Relaxed structures: Ca3Ir on amorphous Al2O3

The learned potential PET-MAD made the oxide and the electrode by melting and quenching. DFT then relaxed the atoms toward forces of 0.1 eV/Å.

A periodic stack of oxide and electrode (Al58Ca26Ir8O87), relaxed in r2SCAN:
179
Lattice="10.5 0 0 0 10.5 0 0 0 26.9516" pbc="T T T"
Al 3.057 5.987 0.306
O 9.28 4.552 0.36
Al 0.516 0.597 0.45
O 6.449 3.642 0.452
O 2.959 4.237 0.495
O 4.205 1.503 0.748
Al 5.97 1.939 0.659
O 6.682 6.13 0.65
O 1.886 9.961 0.75
Al 3.723 10.235 0.899
Al 2.874 2.658 1.038
Al 1.334 8.09 1.065
O 1.306 6.249 1.189
Al 7.719 4.823 1.344
Al 5.796 7.637 1.301
O 9.937 8.324 1.305
Al 10.409 5.315 1.544
O 4.186 6.726 1.633
O 5.158 9.469 1.673
O 10.357 1.192 1.991
O 6.489 1.428 2.26
O 8.945 6.117 2.294
O 2.222 8.249 2.622
O 0.458 4.156 2.742
Al 8.673 8.026 2.738
O 8.264 9.809 2.721
O 2.485 2.334 2.762
O 6.798 7.762 2.761
Al 6.482 10.167 2.783
Al 0.711 2.432 2.939
O 7.697 4.096 2.962
Al 3.226 6.678 3.252
Al 9.427 0.476 3.512
Al 6.874 2.656 3.611
O 2.994 4.922 3.669
Al 8.407 5.558 3.973
O 5.168 2.962 4.142
Al 1.28 8.499 4.088
Al 3.338 3.194 4.197
O 8.064 1.464 4.268
Al 1.176 5.007 4.298
O 0.087 1.69 4.37
O 1.513 6.769 4.435
O 8.783 7.387 4.431
O 10.4 9.593 4.364
O 5.926 9.681 4.382
Al 6.169 7.672 4.482
O 4.356 7.366 4.577
O 6.725 5.91 4.728
O 9.88 5.016 4.892
O 2.377 9.309 5.209
O 1.725 3.54 5.283
O 3.671 1.789 5.649
O 7.174 3.303 5.681
Al 0.644 2.251 5.93
Al 3.464 8.106 5.929
Al 5.321 2.584 5.956
Al 2.945 0.266 6.134
Al 8.2 1.811 6.057
Al 6.052 9.896 6.133
Al 6.624 4.936 6.211
Al 8.515 7.496 6.203
O 6.891 8.272 6.172
Al 10.368 9.916 6.204
O 8.93 0.285 6.537
O 1.225 0.659 6.584
O 6.329 1.13 6.647
Al 9.665 4.721 6.621
O 9.66 2.925 6.677
O 5.071 4.22 6.742
O 4.319 9.571 6.7
O 8.189 5.763 6.854
O 10.091 8.204 6.865
O 2.615 7.288 7.212
O 0.425 5.417 7.612
Ca 3.261 5.071 7.93
Al 0.87 7.166 7.956
Ca 6.168 1.205 9.101
Ca 3.469 8.559 9.157
Ca 10.443 4.817 9.928
Ca 9.04 8.991 9.981
Ca 6.408 5.507 10.398
Ir 1.074 7.312 10.373
Ir 3.228 6.144 10.716
Ca 3.817 3.284 11.499
Ir 9.682 7.139 11.943
Ca 5.884 8.55 12.076
Ca 1.099 9.521 12.582
Ca 7.911 1.246 12.655
Ir 4.675 5.84 12.685
Ca 1.51 5.613 13
Ir 8.609 8.876 13.22
Ca 7.526 5.814 13.714
Ca 4.109 0.84 14.42
Ca 0.66 2.144 14.476
Ca 3.726 7.672 14.882
Ir 9.359 10.487 14.941
Ca 4.089 4.219 15.381
Ca 10.4 7.715 15.39
Ir 1.867 9.932 15.387
Ca 7.031 9.22 15.718
Ca 7.717 2.259 16.314
Ir 2.492 1.907 16.549
Ca 0.236 10.436 17.592
Ca 3.652 9.87 17.677
Ca 0.564 3.662 17.883
Ca 6.904 6.221 17.943
Ca 4.326 2.631 18.599
Ca 3.071 6.355 18.628
Al 7.196 3.35 19.267
O 3.719 8.577 19.64
Ca 7.263 10.44 19.577
O 1.37 5.192 19.684
O 1.384 10.279 19.801
O 6.804 7.537 19.878
O 0.629 2.546 20.004
O 9.389 10.211 20.239
O 4.528 6.09 20.426
Al 0.193 0.936 20.503
O 5.703 3.259 20.537
Al 5.133 7.797 20.456
Al 2.397 9.172 20.67
Al 0.647 6.317 20.849
O 9.628 7.192 20.836
Al 1.415 3.813 20.876
Al 7.816 6.988 21.226
O 1.93 7.496 21.356
Al 9.582 8.918 21.409
O 3.019 3.459 21.518
Al 4.542 4.657 21.464
O 5.405 9.058 21.724
O 7.197 0.788 21.786
Al 6.097 2.307 22.076
O 0.594 4.936 22.063
O 8.016 8.553 22.136
O 7.216 5.72 22.174
O 2.653 10.121 22.166
O 10.363 1.201 22.292
O 4.691 1.216 22.699
Al 8.647 1.486 22.784
O 0.134 9.194 22.764
Al 6.987 9.785 22.838
O 7.664 2.962 22.876
O 5.125 3.687 22.879
Al 4.336 9.871 22.915
O 3.763 5.734 22.969
Al 2.683 7.091 22.979
Al 3.523 2.515 23.066
Al 1.236 0.174 23.217
Al 7.535 4.65 23.476
O 2.014 1.693 23.824
Al 0.301 5.27 23.766
O 3.515 8.398 23.828
O 1.126 6.839 23.897
O 8.243 0.223 23.994
O 5.795 9.716 24.129
Al 4.537 4.823 24.299
O 9.108 5.024 24.27
Al 0.228 8.361 24.336
O 3.483 3.418 24.669
O 6.34 4.823 24.793
O 1.392 9.671 24.818
O 0.785 4.148 25.074
O 9.093 2.412 25.349
Al 1.939 2.814 25.253
O 9.518 7.942 25.432
Al 2.874 8.851 25.417
Al 8.357 0.921 25.62
Al 9.581 3.987 25.671
O 4.33 5.747 25.909
Al 5.961 9.772 25.873
O 4.204 9.707 26.21
O 6.686 0.884 26.334
Al 5.868 5.082 26.465
O 2.396 7.627 26.559
O 9.497 10.479 26.617
O 1.557 1.996 26.824
O 7.045 8.7 26.845
Al 8.898 8.753 26.802

A periodic stack of oxide and electrode (Al58Ca26Ir8O87), relaxed in r2SCAN:
179
Lattice="10.5 0 0 0 10.5 0 0 0 26.1089" pbc="T T T"
O 4.999 2.268 0.068
O 4.338 5.186 0.05
O 0.048 7.204 0.114
Al 6.147 8.484 0.201
O 6.179 10.188 0.266
O 7.201 3.959 0.417
O 0.708 1.475 0.628
Al 5.495 3.941 0.573
O 7.885 8.065 0.64
Al 0.995 3.232 0.733
Al 2.797 5.165 0.955
Al 6.05 1.149 1.096
O 4.753 7.945 1.089
O 0.845 9.393 1.168
Al 8.296 3.294 1.557
O 2.572 3.504 1.65
O 10.054 3.795 1.647
O 7.747 1.557 1.758
Al 0.663 7.697 1.847
Al 1.087 0.411 2.045
O 1.937 6.355 1.956
Al 8.023 7.617 2.33
O 5.207 3.928 2.383
O 9.574 6.802 2.51
O 5.024 1.277 2.555
Al 3.748 2.66 2.738
O 6.579 6.671 2.712
Al 4.955 7.494 2.73
O 2.6 0.886 2.758
Al 8.434 0.382 2.928
O 8.105 4.356 3.045
Al 9.784 5.064 2.951
O 10.219 0.471 3.152
Al 4.053 0.018 3.321
Al 6.425 4.943 3.273
O 7.915 9.144 3.275
O 4.009 6.278 3.593
O 1.196 7.99 3.688
O 4.808 8.946 3.713
Al 2.159 6.387 3.781
O 0.642 5.203 4.096
O 3.182 3.174 4.4
O 8.278 1.019 4.549
O 3.969 0.256 5.038
Al 10.097 0.663 4.977
O 6.174 5.267 4.965
Al 7.851 8.957 5.134
Al 0.536 8.635 5.21
Al 4.416 5.94 5.411
O 0.108 2.285 5.458
O 5.799 2.256 5.537
Al 1.692 3.064 5.472
O 2.516 6.155 5.52
O 9.493 9.489 5.484
O 1.233 10.275 5.531
Al 4.825 9.253 5.657
Al 4.302 2.91 5.844
Al 7.139 1.287 5.862
Al 0.491 5.638 5.878
O 7.791 7.411 5.88
O 6.55 9.937 5.921
O 9.203 4.913 6.054
Al 7.558 5.686 6.089
O 4.809 7.521 6.168
Al 2.729 0.31 6.255
O 0.446 7.351 6.422
O 2.801 2.068 6.604
O 4.318 4.51 6.64
O 1.119 4.199 6.708
Al 9.677 3.268 6.849
O 8.26 2.095 6.977
O 3.596 9.586 7.164
Ca 2.73 7.382 7.516
O 6.762 5.541 7.64
Ca 6.384 7.799 7.988
Al 5.436 4.497 8.177
Ca 9.939 8.26 8.373
Ca 2.487 3.331 8.551
Ca 7.799 2.401 9.146
Ca 3.473 9.959 9.445
Ir 5.234 3.398 10.263
Ir 1.571 7.855 10.313
Ir 7.876 8.709 10.451
Ca 0.153 5.167 10.638
Ir 5.428 8.278 10.716
Ca 3.754 5.904 10.79
Ca 7.09 5.633 11.017
Ca 10.429 0.049 11.161
Ca 6.266 0.492 11.386
Ir 9.891 7.759 11.45
Ca 3.16 2.446 12.103
Ir 5.893 2.951 12.677
Ca 3.086 8.713 12.706
Ir 9.116 6.184 13.228
Ca 8.741 3.116 13.295
Ca 6.88 8.084 13.295
Ca 1.105 5.361 14.171
Ca 4.827 4.984 14.309
Ca 10.13 8.608 14.466
Ca 5.488 0.866 14.83
Ca 1.721 1.238 15.278
Ir 6.724 3.237 15.283
Ca 8.141 5.615 15.834
Ca 3.668 8.059 16.515
Ca 8.595 1.795 16.812
Ca 5.186 3.333 17.611
Ca 0.752 4.004 17.781
Ca 7.438 8.633 17.953
Al 8.313 4.38 18.617
O 9.368 2.886 18.828
O 3.976 7.631 18.797
O 2.307 4.91 19.143
O 5.93 9.785 19.167
O 1.261 7.635 19.281
O 6 2.286 19.442
Al 2.67 6.601 19.403
Al 9.47 6.572 19.709
O 1.291 2.348 19.764
O 8.777 8.241 19.802
Al 4.52 8.979 19.826
O 3.025 10.087 19.8
O 0.201 10.459 19.931
Al 6.549 0.724 19.997
Al 1.45 9.205 19.97
O 8.323 0.671 20.128
Al 10.037 1.774 20.065
O 8.104 5.364 20.147
O 3.655 2.631 20.339
Al 2.588 1.206 20.399
Al 2.259 3.737 20.415
Al 9.196 9.716 20.619
Al 5.304 3.187 20.838
O 5.328 4.987 20.852
O 2.912 6.471 21.208
O 10.269 6.459 21.351
O 4.842 8.353 21.477
O 5.835 0.473 21.625
Al 7.119 5.009 21.56
O 7.058 3.146 21.652
O 1.379 8.76 21.71
O 10.071 2.372 21.811
Al 4.684 6.453 21.83
Al 1.381 7.016 21.928
O 1.957 0.871 22.023
O 2.042 3.782 22.186
O 6.506 6.471 22.395
O 9.527 9.881 22.369
Al 8.573 2.875 22.573
O 4.867 3.006 22.656
O 8.595 4.653 22.849
Al 0.828 10.091 22.816
Al 6.022 1.684 22.944
Al 5.239 9.583 22.872
Al 1.278 2.258 22.982
Al 9.659 6.019 22.973
Al 3.496 3.909 23.283
O 4.083 5.619 23.441
O 6.991 9.214 23.444
O 7.769 1.515 23.508
O 0.849 6.286 23.517
Al 7.088 7.452 23.677
Al 8.423 10.341 23.708
O 4.944 0.621 23.895
O 0.451 1.055 24
O 4.241 8.514 24.009
O 8.796 7.196 24.051
O 2.763 2.629 24.31
O 1.237 9.174 24.32
Al 4.378 6.628 24.931
Al 2.855 8.934 24.991
Al 3.835 1.372 25.052
O 6.092 7.146 25.077
Al 1.187 6.346 25.219
O 9.339 9.847 25.175
Al 0.681 0.057 25.497
O 2.725 7.166 25.484
Al 9.219 8.125 25.568
O 2.81 0.076 25.665
O 1.461 4.735 25.898

A periodic stack of oxide and electrode (Al58Ca26Ir8O87), relaxed in r2SCAN:
179
Lattice="10.5 0 0 0 10.5 0 0 0 26.9003" pbc="T T T"
O 1.927 1.536 0.036
Al 1.632 8.546 0.141
Al 3.814 1.579 0.239
O 4.683 3.126 0.276
O 5.754 7.904 0.343
O 8.073 9.886 0.32
Al 9.462 5.59 0.466
O 5.13 0.287 0.575
Al 2.235 5.954 0.605
O 8.902 3.88 0.709
Al 4.489 9.139 0.722
Al 6.27 3.574 0.845
O 7.232 2.069 0.963
O 0.606 5.337 0.98
O 8.375 6.757 1.008
Al 6.803 0.377 1.052
Al 9.761 9.861 1.159
O 9.964 1.105 1.31
Al 6.757 6.885 1.51
O 2.486 7.484 1.516
O 1.186 9.734 1.539
Al 1.369 1.251 1.74
O 5.917 5.214 1.66
Al 8.912 2.449 1.778
O 3.211 1.69 2.142
O 2.763 4.931 2.183
Al 1.049 4.537 2.513
O 4.111 9.246 2.486
O 0.683 2.815 2.636
Al 4.429 5.166 2.699
O 6.767 10.298 2.756
O 9.533 9.25 2.908
O 6.799 7.758 3.016
Al 3.209 7.825 3.083
O 8.174 2.581 3.307
Al 0.793 9.413 3.281
O 1.245 0.54 3.598
Al 3.847 2.372 3.649
O 4.422 6.671 3.615
Al 5.178 10.068 3.647
O 0.044 5.179 3.712
Al 7.915 9.231 3.709
O 4.859 3.861 3.792
O 5.199 1.283 4.142
O 1.793 8.196 4.153
Al 7.038 1.796 4.327
Al 0.947 2.089 4.283
Al 6.037 7.415 4.604
O 2.47 2.895 4.755
O 7.946 0.379 4.941
O 5.072 8.926 4.993
O 7.685 8.243 5.166
Al 5.557 4.299 5.447
Al 10.478 5.404 5.367
O 6.863 3.078 5.591
O 6.22 5.955 5.638
O 0.009 1.738 5.685
Al 1.485 7.501 5.845
O 1.758 5.675 5.854
O 10.222 7.095 5.926
Al 9.128 0.68 6.19
Al 2.611 4.09 6.222
O 9.602 4.347 6.434
Al 8.817 8.07 6.447
O 4.267 4.166 6.531
Al 8.084 3.511 6.812
O 9.647 9.603 6.769
O 1.907 8.721 7.022
Ca 4.227 8.971 7.201
O 8.791 1.976 7.428
Al 0.261 2.357 7.385
O 1.641 3.41 7.507
Al 6.45 6.23 7.553
O 8.038 7.182 7.723
O 7.211 4.592 7.856
Al 0.557 9.536 8.088
O 0.573 0.836 8.261
Ca 9.746 5.717 8.382
Ca 9.435 1.386 9.845
Ca 2.01 3.547 9.839
Ca 7.597 8.112 9.83
Ca 6.927 3.955 9.99
Ir 9.823 4.318 10.635
Ca 5.28 0.045 11.051
Ca 4.608 6.747 11.293
Ca 0.777 6.821 11.577
Ca 8.066 5.974 12.698
Ir 6.402 8.416 12.797
Ca 8.765 9.83 12.754
Ca 10.186 3.225 13.04
Ca 6.789 2.345 13.691
Ca 4.101 9.424 14.195
Ca 3.525 2.911 14.746
Ca 0.919 0.253 14.798
Ir 6.952 9.688 14.979
Ca 5.79 6.378 15.138
Ir 7.985 4.565 15.227
Ca 0.366 4.994 15.832
Ca 9.076 7.707 15.772
Ir 5.55 0.951 16.085
Ir 3.094 0.587 16.47
Ca 8.729 1.879 16.514
Ir 6.16 3.334 16.486
Ir 1.479 2.454 16.865
O 0.479 6.998 16.931
Ca 2.265 8.317 17.271
Ca 3.606 4.66 17.757
Ca 6.119 9.2 17.784
Ca 7.821 4.882 18.467
Ca 4.565 1.742 18.712
Al 0.716 3.803 18.676
Al 0.154 6.651 18.651
Ca 0.971 0.6 18.972
O 1.678 5.423 19.24
O 0.873 8.252 19.305
O 3.876 3.806 20.05
O 9.327 0.658 20.15
O 0.718 2.74 20.206
O 2.792 1.05 20.355
O 8.111 8.316 20.543
O 8.475 3.647 20.634
O 6.541 5.723 20.555
Al 9.576 2.278 20.806
Al 2.272 5.532 20.897
Al 2.592 2.695 20.98
Al 5.009 4.814 20.995
Al 1.24 8.379 20.992
Al 3.951 10.359 21.03
Al 8.862 9.764 21.134
O 2.957 8.795 21.193
Al 7.084 7.279 21.442
O 3.9 6.136 21.464
Al 7.537 4.634 21.691
O 1.255 6.753 21.705
O 1.957 4.136 21.911
O 0.044 9.361 21.923
O 5.994 3.836 22.165
O 5.777 8.153 22.243
Al 4.018 7.799 22.271
O 3.604 2.454 22.473
O 7.764 10.234 22.468
O 9.567 1.989 22.573
O 7.873 6.126 22.676
O 4.295 10.275 22.83
Al 6.054 9.967 23.077
Al 5.199 2.566 23.258
Al 0.857 6.133 23.31
O 10.094 4.902 23.378
Al 2.748 3.745 23.533
Al 8.301 1.105 23.631
O 6.477 1.4 23.672
Al 10.231 3.178 23.737
Al 0.172 9.347 23.723
O 10.334 7.516 23.929
O 3.316 7.998 23.899
O 2.32 5.457 24.013
Al 8.872 6.419 24.173
O 1.377 2.721 24.284
O 4.36 3.681 24.393
O 1.585 10.19 24.394
O 9.265 10.21 24.513
Al 3.687 9.76 24.587
O 8.879 2.599 24.808
O 5.591 9.3 24.752
O 5.11 6.33 24.998
Al 3.208 6.598 25.076
O 7.837 7.717 25.066
Al 1.942 1.26 25.179
O 3.693 1.021 25.271
Al 6.066 7.735 25.413
O 9.087 5.38 25.618
Al 4.89 4.581 25.785
Al 8.765 9.059 25.791
Al 8.312 3.809 25.904
O 6.64 4.211 26.102
O 1.755 7.053 26.084
O 3.226 9.18 26.413
O 3.486 5.367 26.475
O 10.302 8.834 26.663
